Relaxed point defects in MgHgSi2P4 (I-4)

Each is one defect in a periodic cell, named by the atoms that it adds and removes. Nearby atoms may have rearranged, and its site needn't be the most stable one. Unless it was free, the lattice is the bulk crystal's, which may come from another functional.

B in place of one Si atom (BHg6Mg6P24Si11, charge -1), loosely relaxed in r2SCAN:
48
Lattice="2.8372 -8.5116 -5.2141 2.8372 8.5116 -5.2141 8.5116 -2.8372 5.2141" pbc="T T T"
Mg 5.684 -0.005 -10.415
Hg 5.741 2.763 -7.755
Hg 5.618 -2.776 -7.732
Si 8.441 -0.014 -7.742
P 7.13 -4.548 -6.526
P 9.909 -1.184 -6.478
P 4.24 4.496 -6.51
P 4.356 -1.051 -6.344
P 6.999 1.044 -6.349
Si 5.671 -5.675 -5.22
Mg 2.878 -2.789 -5.233
Mg 8.479 -2.839 -5.174
B 5.682 0 -5.214
Si 11.352 0.003 -5.207
Mg 2.89 2.796 -5.183
P 6.717 -1.337 -4.096
P 4.642 1.316 -4.087
P 6.841 4.22 -3.955
P 6.784 -7.123 -3.88
P 4.497 -4.242 -3.929
P 10.229 -4.227 -3.9
P 12.529 -1.429 -3.92
P 10.169 1.446 -3.949
P 4.501 7.09 -3.915
Si 5.669 -2.763 -2.668
Hg 8.435 -0.059 -2.716
Hg 2.897 0.059 -2.725
Si 5.681 2.764 -2.658
Hg 8.507 -5.667 -2.634
Si 11.423 -2.833 -2.534
P 9.962 -7.332 -1.272
P 7.052 -3.967 -1.329
P 4.26 -1.643 -1.299
P 9.944 -1.644 -1.302
P 1.411 1.647 -1.3
P 7.084 1.645 -1.282
P 9.952 4.009 -1.283
Mg 5.643 -5.702 -0.074
Si 2.834 -2.833 -0.014
Si 8.506 -2.824 -0.026
Mg 5.642 0.014 0.025
Si 8.521 2.829 0.004
P 9.665 -4.266 1.266
P 7.341 -1.393 1.274
P 9.702 1.396 1.297
Si 8.512 -5.675 2.603
Hg 5.653 -2.841 2.585
Si 8.517 0 2.616

B in place of one Si atom (BHg6Mg6P24Si11, charge +1), loosely relaxed in r2SCAN:
48
Lattice="2.8372 -8.5116 -5.2141 2.8372 8.5116 -5.2141 8.5116 -2.8372 5.2141" pbc="T T T"
Hg 5.414 -2.535 -8.096
Si 8.51 -0.041 -7.778
P 9.929 -1.195 -6.487
P 7.118 1.183 -6.53
P 4.236 4.465 -6.532
P 4.193 -1.116 -6.399
Si 5.803 -5.793 -5.231
Mg 8.503 -2.823 -5.245
Si 11.349 -0.003 -5.209
Si 5.677 0.103 -5.198
Si 5.68 5.584 -5.221
Mg 2.849 -2.86 -5.135
Mg 2.861 2.888 -5.146
P 4.641 -4.275 -4.018
P 6.796 -1.431 -3.951
P 6.883 -7.218 -3.892
P 12.521 -1.44 -3.931
P 10.164 1.461 -3.937
P 4.599 1.571 -3.887
P 6.763 4.099 -3.925
P 4.537 7.077 -3.948
P 10.137 -4.154 -3.843
B 5.701 2.838 -2.865
Hg 8.685 -0.267 -2.843
Hg 2.88 -5.646 -2.701
Hg 2.947 0.03 -2.677
Hg 8.416 5.617 -2.707
Hg 8.509 -5.711 -2.576
Si 5.699 -2.876 -2.594
Si 11.33 2.841 -2.565
Si 11.355 -2.786 -2.542
P 7.104 -4.015 -1.27
P 4.264 -1.738 -1.303
P 1.461 1.669 -1.33
P 9.899 4.024 -1.283
P 9.964 -7.334 -1.239
P 9.983 -1.64 -1.179
P 6.525 2.108 -1.186
P 4.843 3.552 -1.18
Mg 5.667 -0.065 -0.068
Mg 5.659 -5.661 -0.021
Si 8.513 -2.847 0.039
Mg 0.024 0.022 -0.041
Si 8.38 2.963 -0.002
P 9.566 1.424 1.232
P 9.676 -4.273 1.332
P 7.328 -1.397 1.286
Si 8.498 0.005 2.636

B in place of one Si atom (BHg12Mg12P48Si23, atomic moments summing to 0.5 μB), relaxed in r2SCAN:
96
Lattice="-8.5116 -8.5116 -5.2141 -8.5116 8.5116 5.2141 -5.6744 5.6744 -10.4282" pbc="T T T"
Hg -14.195 -0.006 -13.031
P -12.738 -1.664 -11.707
P -15.655 1.661 -11.721
P -9.969 1.66 -11.692
Si -14.196 -2.768 -10.38
Mg -16.988 -0.027 -10.393
Mg -11.396 0.021 -10.386
Si -14.199 2.757 -10.384
Si -8.521 2.84 -10.424
Mg -11.36 5.647 -10.432
Mg -17.03 5.659 -10.419
P -18.7 7.073 -9.152
P -7.355 7.068 -9.152
P -9.69 -1.392 -9.136
P -15.239 -1.253 -9.068
P -13.145 1.254 -9.063
P -7.341 1.411 -9.129
P -21.039 4.277 -9.147
P -15.347 4.261 -9.125
P -9.697 4.26 -9.125
P -13.023 7.071 -9.148
B -14.189 0.001 -7.883
Hg -11.445 2.766 -7.902
Hg -11.423 -2.779 -7.779
Si -8.518 0.006 -7.812
Hg -16.964 2.773 -7.777
Hg -5.689 2.869 -7.788
Si -19.868 5.674 -7.825
Si -14.183 5.674 -7.809
Si -8.522 5.675 -7.812
Hg -17.04 8.52 -7.825
Hg -11.338 8.512 -7.833
P -12.961 -1.02 -6.628
P -15.415 1.013 -6.626
P -9.928 -4.514 -6.544
P -7.119 -1.178 -6.5
P -9.928 1.182 -6.515
P -18.458 4.491 -6.519
P -12.777 4.509 -6.505
P -15.598 6.849 -6.497
P -9.91 6.854 -6.487
P -12.787 10.168 -6.493
P -7.122 4.545 -6.449
Mg -14.174 -2.819 -5.306
Si -16.953 -0.03 -5.299
Si -11.428 0.019 -5.292
Mg -14.209 2.808 -5.299
Mg -8.541 -2.843 -5.231
Si -5.687 -0.016 -5.205
Mg -8.528 2.839 -5.214
Mg -2.839 2.837 -5.208
Si -17.035 5.666 -5.218
Si -11.347 5.671 -5.211
Mg -14.196 8.511 -5.204
Si -11.352 11.345 -5.206
P -12.541 -4.232 -3.98
P -10.255 -1.444 -3.995
P -18.136 1.427 -4.007
P -12.541 1.462 -3.953
P -15.845 4.219 -3.964
P -6.86 -4.237 -3.944
P -4.513 -1.45 -3.921
P -6.868 1.417 -3.925
P -4.531 4.238 -3.916
P -10.169 4.255 -3.914
P -12.518 7.116 -3.93
P -10.178 9.894 -3.915
Hg -2.797 0.008 -2.662
Hg -8.424 5.744 -2.694
Si -5.692 -2.853 -2.603
Si -11.373 -2.848 -2.629
Hg -8.553 -0.058 -2.624
Hg -14.185 0.006 -2.614
Si -17.018 2.826 -2.639
Si -11.353 2.84 -2.617
Si -5.69 2.814 -2.603
Hg -14.194 5.665 -2.624
Si -11.356 8.504 -2.59
P -12.755 -1.675 -1.286
P -7.103 -1.715 -1.261
P -4.273 1.634 -1.304
P -15.639 1.665 -1.287
P -9.965 1.652 -1.289
P -12.754 4.004 -1.288
P -7.095 3.992 -1.305
P -9.949 7.32 -1.294
P -12.764 9.677 -1.27
Mg -0.015 -0.006 -0.01
Si -14.198 2.836 -0.01
Si -8.523 2.827 -0.01
Si -2.844 2.824 -0.025
Mg -11.352 5.668 0
P -9.681 4.268 1.284
P -7.314 7.055 1.265
Si -8.5 5.671 2.597
P -9.916 6.834 3.914

One interstitial H atom (HHg6Mg6P24Si12, charge +1), relaxed in r2SCAN:
49
Lattice="2.8372 -8.5116 -5.2141 2.8372 8.5116 -5.2141 8.5116 -2.8372 5.2141" pbc="T T T"
Mg 5.698 -0.001 -10.382
Hg 5.631 -2.831 -7.83
P 7.069 -4.505 -6.493
P 4.211 -1.178 -6.501
P 9.905 -1.174 -6.472
P 7.105 1.149 -6.484
P 4.198 4.478 -6.544
Si 5.641 -5.67 -5.205
Mg 8.48 -2.85 -5.203
Si 5.651 -0.021 -5.221
P 4.444 1.39 -3.953
P 6.647 4.109 -4.034
P 6.821 -7.1 -3.927
P 4.475 -4.237 -3.928
P 10.147 -4.232 -3.93
P 6.808 -1.455 -3.935
P 12.499 -1.448 -3.939
P 10.148 1.424 -3.924
P 4.496 7.096 -3.908
H 7.141 5.058 -3.094
Si 5.679 -8.511 -2.609
Hg 2.837 -5.711 -2.644
Hg 8.479 -5.662 -2.604
Si 5.646 -2.845 -2.601
Si 11.333 -2.841 -2.606
Hg 2.786 -0.016 -2.6
Hg 8.471 -0.027 -2.626
Si 5.56 2.75 -2.568
Si 11.327 2.828 -2.631
P 9.932 -7.325 -1.282
P 7.048 -3.996 -1.268
P 4.251 -1.674 -1.272
P 9.937 -1.667 -1.296
P 1.375 1.674 -1.281
P 7.049 1.657 -1.298
P 9.97 3.966 -1.239
Si 2.737 -2.81 -0.075
Si 8.509 -8.491 0.017
Mg 5.696 -5.696 -0.015
Mg 11.327 -5.669 0.009
Si 8.513 -2.834 -0.017
Mg 5.627 0.018 -0.006
Mg 11.316 -0.003 -0.008
Si 8.456 2.843 0.008
P 7.391 -1.311 1.211
P 9.648 -4.275 1.279
P 9.672 1.425 1.262
Si 8.526 0.05 2.613
Hg 6.105 -2.553 2.926

One interstitial H atom (HHg6Mg6P24Si12, charge -1), loosely relaxed in r2SCAN:
49
Lattice="2.8372 -8.5116 -5.2141 2.8372 8.5116 -5.2141 8.5116 -2.8372 5.2141" pbc="T T T"
Hg 5.707 -2.855 -7.835
P 7.139 -4.509 -6.493
P 4.259 -1.194 -6.492
P 9.915 -1.17 -6.484
P 7.124 1.173 -6.49
P 4.246 4.515 -6.488
Si 5.642 -5.695 -5.264
Mg 2.891 -2.851 -5.168
Mg 8.552 -2.875 -5.191
Si 5.69 -0.008 -5.214
Si 11.342 0.01 -5.181
Mg 2.872 2.797 -5.222
Mg 8.506 2.832 -5.183
P 6.821 4.258 -3.954
P 6.829 -7.104 -3.948
P 10.193 -4.295 -3.899
P 4.544 -4.249 -3.911
P 6.853 -1.465 -3.942
P 12.512 -1.458 -3.93
P 4.52 1.405 -3.92
P 10.171 1.43 -3.895
P 4.501 7.138 -3.947
Si 5.687 -8.505 -2.608
Hg 2.83 -5.67 -2.632
Si 11.364 -2.875 -2.606
Si 5.662 -2.808 -2.578
Hg 8.496 -0.033 -2.603
Si 5.681 2.842 -2.627
Hg 8.427 -5.693 -2.487
Hg 2.722 0.108 -2.489
P 1.281 1.859 -1.38
P 7.036 -3.991 -1.253
P 9.967 -1.706 -1.286
P 4.28 -1.587 -1.278
P 7.119 1.707 -1.328
P 9.989 4.075 -1.3
P 9.918 -7.29 -1.17
Mg 0.071 0.104 -0.066
Si 8.555 -2.906 -0.004
Si 2.848 -2.789 -0.023
Si 8.57 2.875 -0.038
Mg 5.782 0.058 0.057
P 7.337 -1.527 1.199
P 9.745 1.429 1.199
P 9.729 -4.305 1.293
H 7.105 1.023 1.424
Si 8.167 0.268 2.283
Si 8.524 -5.665 2.616
Hg 5.654 -2.838 2.588

One interstitial H atom (HHg6Mg6P24Si12, atomic moments summing to 0.3 μB), relaxed in r2SCAN:
49
Lattice="2.8372 -8.5116 -5.2141 2.8372 8.5116 -5.2141 8.5116 -2.8372 5.2141" pbc="T T T"
Hg 5.637 -2.828 -7.816
Si 8.482 0.003 -7.811
Hg 5.654 2.822 -7.82
P 7.076 -4.503 -6.489
P 4.214 -1.174 -6.496
P 9.856 -1.166 -6.496
P 7.084 1.167 -6.499
P 4.194 4.48 -6.535
Si 5.575 5.7 -5.272
Si 5.635 -5.671 -5.211
Mg 8.489 -2.845 -5.202
Si 5.654 -0.011 -5.219
Si 11.323 -0.007 -5.219
P 12.509 -1.448 -3.954
P 6.68 4.127 -4.018
P 6.802 -7.105 -3.925
P 4.465 -4.234 -3.943
P 10.168 -4.233 -3.936
P 6.812 -1.452 -3.938
P 4.453 1.408 -3.949
P 10.143 1.415 -3.936
P 4.475 7.11 -3.922
H 7.25 5.056 -3.107
Hg 8.487 -5.665 -2.616
Si 5.64 -2.843 -2.613
Si 11.36 -2.829 -2.613
Hg 2.78 -0.016 -2.62
Hg 8.466 -0.02 -2.604
Si 5.58 2.766 -2.559
Si 11.313 2.807 -2.629
P 9.919 -7.347 -1.294
P 7.041 -3.998 -1.286
P 4.237 -1.678 -1.285
P 9.936 -1.681 -1.306
P 7.038 1.643 -1.277
P 1.372 1.662 -1.282
P 9.964 3.916 -1.257
Mg 5.694 -5.698 -0.019
Mg 11.31 -5.676 -0.008
Si 8.492 -2.826 -0.024
Mg 5.608 0 0.004
Mg 11.308 -0.008 -0.016
Si 8.475 2.82 0.01
Mg 11.332 5.658 0.004
P 7.389 -1.313 1.187
P 9.631 -4.285 1.268
P 9.681 1.419 1.28
Si 8.52 0.034 2.606
Hg 6.238 -2.431 3.102

One interstitial Na atom (Hg6Mg6NaP24Si12, charge +1), relaxed in r2SCAN:
49
Lattice="2.8372 -8.5116 -5.2141 2.8372 8.5116 -5.2141 8.5116 -2.8372 5.2141" pbc="T T T"
Mg 5.677 0.01 -10.377
Hg 5.678 -2.82 -7.816
Si 8.529 -0.021 -7.82
Hg 5.649 2.836 -7.825
P 7.119 -4.497 -6.493
P 4.237 -1.172 -6.484
P 9.905 -1.178 -6.471
P 7.124 1.171 -6.525
P 4.192 4.483 -6.506
Si 5.717 -5.689 -5.212
Mg 8.528 -2.857 -5.183
Mg 2.866 -2.813 -5.169
Si 5.692 0.004 -5.24
Si 11.339 -0.015 -5.185
Mg 8.454 2.81 -5.168
Si 5.623 5.652 -5.232
P 4.536 1.453 -3.957
P 6.891 -7.157 -3.949
P 4.517 -4.289 -3.943
P 10.166 -4.271 -3.885
P 6.83 -1.443 -3.939
P 12.497 -1.45 -3.91
P 10.176 1.448 -3.943
P 6.82 4.26 -3.938
P 4.511 7.105 -3.934
Si 5.614 -2.828 -2.655
Hg 2.788 0.063 -2.741
Si 11.339 -2.855 -2.589
Hg 8.528 -0.022 -2.649
Si 5.672 2.865 -2.61
Hg 8.209 -5.569 -2.241
P 4.114 -1.729 -1.429
P 9.94 -1.665 -1.285
P 1.436 1.631 -1.252
P 7.121 1.7 -1.345
P 9.98 4.084 -1.328
P 9.966 -7.335 -1.194
P 6.908 -3.862 -1.133
Mg 5.577 -0.153 -0.322
Si 8.582 2.931 -0.053
Si 8.501 -2.772 0.024
Mg 11.334 -0.015 0.005
P 9.641 -4.263 1.249
P 7.333 -1.326 1.285
P 9.7 1.419 1.286
Na 6.819 1.469 1.326
Si 8.506 -5.664 2.603
Hg 5.639 -2.781 2.557
Si 8.582 -0.009 2.692

One interstitial Na atom (Hg6Mg6NaP24Si12, charge -1), relaxed in r2SCAN:
49
Lattice="2.8372 -8.5116 -5.2141 2.8372 8.5116 -5.2141 8.5116 -2.8372 5.2141" pbc="T T T"
Hg 5.634 -2.866 -7.847
P 7.086 -4.547 -6.527
P 4.239 -1.207 -6.466
P 9.875 -1.21 -6.499
P 7.141 1.143 -6.536
P 4.224 4.452 -6.536
Si 5.7 -0.008 -5.261
Si 5.643 5.62 -5.251
Si 5.682 -5.751 -5.231
Mg 8.45 -2.863 -5.242
Si 11.356 -0.086 -5.208
Mg 2.864 -2.838 -5.116
P 10.259 -4.147 -4.109
P 6.811 -7.176 -3.962
P 4.538 -4.293 -3.962
P 4.527 1.444 -3.998
P 10.223 1.427 -3.974
P 6.853 4.203 -3.98
P 12.535 -1.479 -3.908
P 6.826 -1.438 -3.933
P 4.488 7.043 -3.948
Na 9.377 -6.747 -3.662
Si 5.675 -8.553 -2.656
Hg 2.863 0.041 -2.655
Hg 2.851 -5.705 -2.644
Si 5.66 -2.877 -2.638
Si 11.35 -2.87 -2.592
Hg 8.541 0.012 -2.647
Si 5.675 2.838 -2.639
Hg 9.386 -4.906 -1.653
P 4.166 -1.76 -1.424
P 9.982 4.008 -1.375
P 6.974 -3.949 -1.255
P 9.935 -1.667 -1.291
P 1.421 1.601 -1.317
P 7.063 1.664 -1.309
P 10.065 -7.501 -1.136
Mg 5.503 -0.116 -0.217
Si 8.546 2.905 -0.099
Mg 5.7 -5.714 -0.049
Si 8.431 -2.778 0.004
Mg 11.313 -0.001 -0.009
Mg 11.346 5.638 -0.016
P 9.652 -4.227 1.285
P 7.262 -1.313 1.262
P 9.633 1.395 1.261
Si 8.569 -5.669 2.571
Hg 5.629 -2.822 2.574
Si 8.527 -0.059 2.646

One interstitial Na atom (Hg6Mg6NaP24Si12, atomic moments summing to 0.4 μB), relaxed in r2SCAN:
49
Lattice="2.8372 -8.5116 -5.2141 2.8372 8.5116 -5.2141 8.5116 -2.8372 5.2141" pbc="T T T"
Hg 5.671 -2.865 -7.837
P 7.128 1.14 -6.55
P 7.113 -4.535 -6.511
P 4.241 -1.197 -6.494
P 9.896 -1.197 -6.5
P 4.209 4.459 -6.538
Si 5.696 -0.011 -5.262
Si 5.64 5.62 -5.257
Si 5.709 -5.747 -5.229
Mg 8.502 -2.867 -5.221
Si 11.344 -0.05 -5.206
Mg 8.498 2.784 -5.249
Mg 2.85 8.492 -5.206
Mg 2.893 -2.812 -5.122
P 4.545 -4.297 -3.966
P 10.238 -4.202 -3.979
P 6.841 -1.443 -3.951
P 4.537 1.435 -3.984
P 10.193 1.433 -3.968
P 6.844 4.213 -3.974
P 4.503 7.051 -3.952
P 6.844 -7.159 -3.941
P 12.532 -1.452 -3.924
Na 9.455 -6.877 -3.754
Si 5.684 -8.55 -2.657
Si 5.662 -2.865 -2.667
Hg 2.835 0.023 -2.697
Hg 2.85 -5.684 -2.632
Si 11.371 -2.834 -2.595
Hg 8.53 -0.004 -2.644
Si 5.681 2.839 -2.63
Hg 9.054 -5.119 -1.752
P 4.158 -1.768 -1.442
P 9.988 4.038 -1.356
P 9.941 -1.664 -1.286
P 1.437 1.601 -1.306
P 7.09 1.673 -1.315
P 6.939 -3.898 -1.18
P 10.083 -7.45 -1.126
Mg 5.492 -0.119 -0.257
Si 8.572 2.906 -0.076
Si 8.441 -2.734 0.024
Mg 11.333 -0.009 -0.002
P 9.632 -4.24 1.231
P 7.272 -1.292 1.279
P 9.667 1.404 1.27
Si 8.54 -5.671 2.57
Hg 5.634 -2.822 2.566
Si 8.564 -0.039 2.655

One interstitial S atom (Hg6Mg6P24SSi12, charge -2), loosely relaxed in r2SCAN:
49
Lattice="2.8372 -8.5116 -5.2141 2.8372 8.5116 -5.2141 8.5116 -2.8372 5.2141" pbc="T T T"
Hg 5.689 -2.765 -7.899
P 7.1 -4.429 -6.535
P 4.299 -1.148 -6.486
P 7.215 1.169 -6.535
P 4.234 4.549 -6.486
P 9.516 -1.113 -5.814
Si 5.561 -5.514 -5.306
Mg 2.871 2.81 -5.251
Si 5.756 0.037 -5.231
Si 11.354 -0.045 -5.16
Si 5.665 5.715 -5.181
Mg 8.413 -3.099 -4.858
P 6.679 -6.987 -4.144
P 4.395 -4.125 -3.991
P 6.804 -1.423 -3.862
P 12.633 -1.407 -3.933
P 4.525 1.422 -3.936
P 10.24 1.475 -3.903
P 6.818 4.223 -3.909
P 4.518 7.167 -3.929
P 10.313 -4.353 -3.829
Hg 8.352 -5.767 -2.697
Si 11.484 -2.839 -2.66
Hg 2.793 0.014 -2.667
Si 5.908 -8.613 -2.625
Si 5.581 -2.799 -2.602
Hg 8.553 0.009 -2.599
Si 5.654 2.848 -2.607
Hg 2.922 -5.65 -2.519
Hg 7.949 5.519 -1.942
P 9.869 -7.422 -1.391
P 10.064 -1.702 -1.387
P 1.375 1.731 -1.38
P 7.065 -3.982 -1.343
P 4.211 -1.643 -1.313
P 7.108 1.711 -1.297
P 9.971 4.083 -1.288
Mg 11.281 -5.699 -0.187
Si 8.622 -2.848 -0.115
Mg 5.677 0.036 -0.117
Mg 5.705 -5.651 0.02
Mg 0.079 0.057 -0.039
Si 8.596 2.831 -0.013
P 7.497 -1.425 1.042
P 9.732 -4.303 1.192
P 9.748 1.39 1.255
S 5.021 -0.836 1.946
Si 8.483 -0.046 2.451
Si 8.547 -5.606 2.591

One interstitial S atom (Hg6Mg6P24SSi12), loosely relaxed in r2SCAN:
49
Lattice="2.8372 -8.5116 -5.2141 2.8372 8.5116 -5.2141 8.5116 -2.8372 5.2141" pbc="T T T"
Hg 5.963 -2.51 -7.741
P 4.213 4.576 -6.554
P 7.01 -4.515 -6.544
P 4.242 -1.151 -6.451
P 9.767 -1.216 -6.451
P 7.078 1.218 -6.517
Mg 2.911 2.78 -5.316
Si 5.618 -5.71 -5.225
Mg 8.439 -2.938 -5.181
Si 5.68 0.035 -5.2
Mg 14.073 -2.92 -5.088
Si 11.101 -0.081 -5.043
P 4.472 -4.241 -3.973
P 6.784 4.261 -3.981
P 4.634 7.231 -4.019
P 6.861 -7.081 -3.931
P 10.204 -4.261 -3.94
P 6.832 -1.44 -3.942
P 12.42 -1.449 -3.859
P 4.494 1.436 -3.914
P 10.028 1.451 -3.834
Hg 2.791 -5.635 -2.662
Hg 2.778 -0.068 -2.686
Si 5.684 -8.445 -2.587
S 11.822 -6.878 -2.64
Hg 8.523 -5.712 -2.597
Si 11.311 -2.863 -2.559
Si 5.653 -2.839 -2.637
Si 5.635 2.881 -2.615
Hg 8.37 0.01 -2.502
P 9.924 4.24 -1.529
P 7.052 -4.007 -1.313
P 9.902 -1.67 -1.273
P 4.298 -1.639 -1.319
P 7.048 1.784 -1.254
P 1.369 1.459 -1.163
P 9.68 -7.523 -1.083
Mg 11.335 -5.809 -0.197
Si 8.609 3.043 -0.204
Si 2.845 -2.803 -0.068
Mg 5.644 -5.646 -0.009
Si 8.485 -2.853 -0.012
Mg 5.676 0.06 -0.026
P 10.148 1.856 0.866
P 9.692 -4.339 1.152
P 7.355 -1.342 1.218
Hg 5.529 -2.654 2.438
Si 8.479 -5.619 2.549
Si 8.275 -0.3 2.971

One interstitial S atom (Hg6Mg6P24SSi12, charge +2), loosely relaxed in r2SCAN:
49
Lattice="2.8372 -8.5116 -5.2141 2.8372 8.5116 -5.2141 8.5116 -2.8372 5.2141" pbc="T T T"
Hg 5.702 -2.745 -7.848
P 7.11 -4.451 -6.553
P 10.023 -0.967 -6.595
P 4.229 -1.145 -6.526
P 7.086 1.171 -6.512
P 4.283 4.487 -6.482
Mg 8.592 -2.826 -5.346
Si 5.665 -5.534 -5.21
Si 5.662 -0.008 -5.225
Mg 2.869 2.843 -5.167
Mg 2.864 -8.412 -5.124
Mg 2.85 -2.688 -5.124
P 6.62 4.002 -4.169
P 6.904 -1.439 -4.009
P 4.564 7.154 -3.951
P 6.816 -6.93 -3.916
P 10.181 -4.175 -3.949
P 4.503 -4.134 -3.916
P 12.502 -1.377 -3.891
P 4.442 1.336 -3.902
P 10.151 1.463 -3.892
Si 5.644 -8.374 -2.677
Hg 8.434 4.516 -2.707
Hg 2.883 -5.619 -2.637
Hg 8.511 -5.543 -2.596
Si 5.72 -2.769 -2.616
Si 11.322 -2.785 -2.572
Hg 2.765 0.012 -2.55
Hg 8.473 -0.018 -2.6
Si 5.576 2.763 -2.615
Si 11.385 2.786 -2.56
P 4.327 -1.604 -1.288
P 7.081 1.703 -1.308
P 9.972 -7.163 -1.218
P 7.047 -3.94 -1.224
P 9.92 -1.622 -1.217
P 1.409 1.735 -1.21
P 10.091 3.933 -1.109
Mg 5.707 -5.732 -0.109
Si 2.858 -2.772 -0.057
Mg 5.561 0.197 -0.044
Si 8.608 -8.369 0.072
Si 8.49 -2.824 0.066
Si 8.499 2.816 0.078
P 7.489 -1.035 1.226
P 9.717 1.432 1.327
P 9.622 -4.235 1.372
S 5.455 -1.418 2.008
Si 8.586 0.182 2.777

One interstitial S atom (Hg6Mg6P24SSi12, charge -1, atomic moments summing to 0.3 μB), loosely relaxed in r2SCAN:
49
Lattice="2.8372 -8.5116 -5.2141 2.8372 8.5116 -5.2141 8.5116 -2.8372 5.2141" pbc="T T T"
Hg 5.992 -2.504 -7.728
P 7.008 -4.523 -6.559
P 4.219 4.565 -6.562
P 4.25 -1.155 -6.469
P 9.773 -1.23 -6.462
P 7.084 1.209 -6.527
Mg 2.89 2.791 -5.312
Si 5.636 -5.728 -5.218
Mg 8.427 -2.942 -5.196
Si 5.679 0.032 -5.206
Mg 14.071 -2.918 -5.099
Si 11.095 -0.087 -5.036
P 4.477 -4.246 -3.983
P 6.833 -1.442 -3.951
P 6.796 4.254 -3.99
P 4.643 7.235 -4.042
P 6.883 -7.065 -3.902
P 10.193 -4.244 -3.943
P 12.429 -1.453 -3.865
P 4.487 1.443 -3.928
P 10.024 1.447 -3.821
Hg 2.772 -0.05 -2.663
Si 5.697 -8.451 -2.591
S 11.826 -6.906 -2.619
Hg 2.807 -5.648 -2.647
Si 11.316 -2.859 -2.56
Si 5.655 -2.839 -2.643
Si 5.636 2.882 -2.625
Hg 8.531 -5.667 -2.541
Hg 8.351 0.01 -2.471
P 9.922 4.235 -1.536
P 7.036 -3.996 -1.308
P 9.9 -1.675 -1.289
P 4.295 -1.643 -1.331
P 7.035 1.797 -1.254
P 1.374 1.459 -1.153
P 9.647 -7.515 -1.096
Mg 11.325 -5.814 -0.211
Si 8.591 3.06 -0.198
Si 2.85 -2.812 -0.072
Mg 5.65 -5.659 -0.009
Si 8.488 -2.851 -0.014
Mg 5.669 0.06 -0.027
P 10.129 1.867 0.873
P 9.7 -4.341 1.15
P 7.371 -1.327 1.2
Hg 5.547 -2.641 2.429
Si 8.489 -5.619 2.556
Si 8.24 -0.33 3.006

One interstitial S atom (Hg6Mg6P24SSi12, charge +1, atomic moments summing to 0.5 μB), loosely relaxed in r2SCAN:
49
Lattice="2.8372 -8.5116 -5.2141 2.8372 8.5116 -5.2141 8.5116 -2.8372 5.2141" pbc="T T T"
Hg 5.721 -2.736 -7.831
P 7.107 -4.456 -6.521
P 4.234 -1.137 -6.526
P 9.837 -0.956 -6.463
P 7.031 1.23 -6.511
P 4.254 4.518 -6.479
Mg 8.537 -2.832 -5.259
Mg 2.855 -8.413 -5.194
Si 5.656 -5.562 -5.202
Mg 2.846 -2.76 -5.207
Si 5.646 0.017 -5.215
Mg 2.852 2.839 -5.197
P 6.62 4.022 -4.126
P 10.207 -4.194 -3.967
P 6.865 -1.416 -3.97
P 12.515 -1.367 -3.956
P 6.797 -6.966 -3.91
P 4.497 -4.141 -3.921
P 4.431 1.366 -3.897
P 10.155 1.493 -3.889
P 4.532 7.178 -3.946
Hg 8.421 4.722 -2.73
Si 5.593 -8.363 -2.632
Hg 2.829 -5.59 -2.642
Hg 8.525 -5.583 -2.614
Si 5.699 -2.776 -2.596
Si 11.374 -2.788 -2.636
Hg 2.8 -0.02 -2.556
Hg 8.466 0.024 -2.595
Si 5.583 2.762 -2.579
Si 11.384 2.823 -2.583
P 9.967 -7.246 -1.279
P 7.078 -3.957 -1.251
P 4.313 -1.622 -1.254
P 9.973 -1.639 -1.313
P 1.431 1.723 -1.25
P 7.035 1.653 -1.243
P 10.061 3.949 -1.165
Mg 5.696 -5.703 -0.086
Si 8.538 -8.374 0.046
Si 2.834 -2.773 -0.025
Si 8.593 -2.846 -0.016
Si 8.508 2.806 0.041
Mg 5.58 0.054 0.12
P 7.644 -1.133 1.097
P 9.684 -4.268 1.324
P 9.755 1.466 1.316
S 5.595 -1.265 2.311
Si 8.615 0.123 2.681

One interstitial Ag atom (AgHg6Mg6P24Si12, charge +1), loosely relaxed in r2SCAN:
49
Lattice="2.8372 -8.5116 -5.2141 2.8372 8.5116 -5.2141 8.5116 -2.8372 5.2141" pbc="T T T"
Mg 5.665 0.028 -10.4
Hg 5.73 -2.762 -7.775
P 7.085 -4.492 -6.509
P 4.208 -1.173 -6.515
P 9.9 -1.13 -6.489
P 7.075 1.184 -6.489
P 4.219 4.49 -6.435
Mg 8.499 -2.829 -5.26
Si 5.677 -5.645 -5.184
Mg 2.852 -2.83 -5.175
Si 5.619 0.014 -5.243
Si 5.661 5.694 -5.197
Mg 2.861 2.848 -5.114
P 6.756 -1.496 -4.003
P 10.224 1.523 -3.983
P 6.831 -7.064 -3.879
P 4.515 -4.216 -3.892
P 10.136 -4.16 -3.908
P 12.51 -1.399 -3.922
P 4.482 1.401 -3.894
P 6.803 4.227 -3.94
P 4.512 7.149 -3.933
Hg 8.439 0.067 -3.162
Si 5.657 -8.473 -2.587
Hg 2.817 -5.635 -2.61
Hg 8.513 -5.631 -2.59
Si 11.356 -2.808 -2.615
Hg 2.813 -0.008 -2.56
Si 5.618 2.847 -2.623
Si 5.67 -2.83 -2.539
Si 11.337 2.835 -2.513
Hg 8.395 5.626 -2.55
P 9.955 -7.301 -1.262
P 7.082 -3.995 -1.24
P 10.027 -1.761 -1.167
P 4.278 -1.651 -1.234
P 1.412 1.68 -1.235
P 6.977 1.786 -1.207
P 9.929 4.04 -1.241
Ag 8.456 -0.019 -0.458
Si 8.526 -8.486 -0.011
Mg 5.64 -5.646 -0.025
Si 8.457 2.932 0.045
Si 8.549 -2.913 0.079
Mg 5.614 0.002 0.103
P 9.692 -4.334 1.369
P 7.362 -1.461 1.382
P 9.639 1.473 1.351
Si 8.519 0.014 2.691
